Relaxed point defects in BPd6 (C2/c)

Each is one defect in a periodic cell, named by the atoms that it adds and removes. Nearby atoms may have rearranged, and its site needn't be the most stable one. Unless it was free, the lattice is the bulk crystal's, which may come from another functional.

One interstitial H atom (B2HPd12), relaxed in r2SCAN with the lattice free:
15
Lattice="2.485 -4.3023 0.0027 2.4885 4.3044 0.0043 -1.6419 0.001 9.3412" pbc="T T T"
Pd 2.943 -2.104 1.224
Pd 0.449 -0.731 1.176
Pd 2.891 0.729 1.177
B 2.07 -3.616 2.381
Pd 1.235 -2.123 3.536
Pd 1.291 0.714 3.54
Pd 3.725 -0.751 3.568
Pd 2.044 -0.706 5.813
Pd -0.369 0.777 5.809
Pd 2.125 2.122 5.813
B 1.271 3.606 6.924
Pd 0.437 -0.651 8.194
Pd 2.882 0.706 8.192
Pd 0.481 2.145 8.194
H 1.261 -2.144 8.775
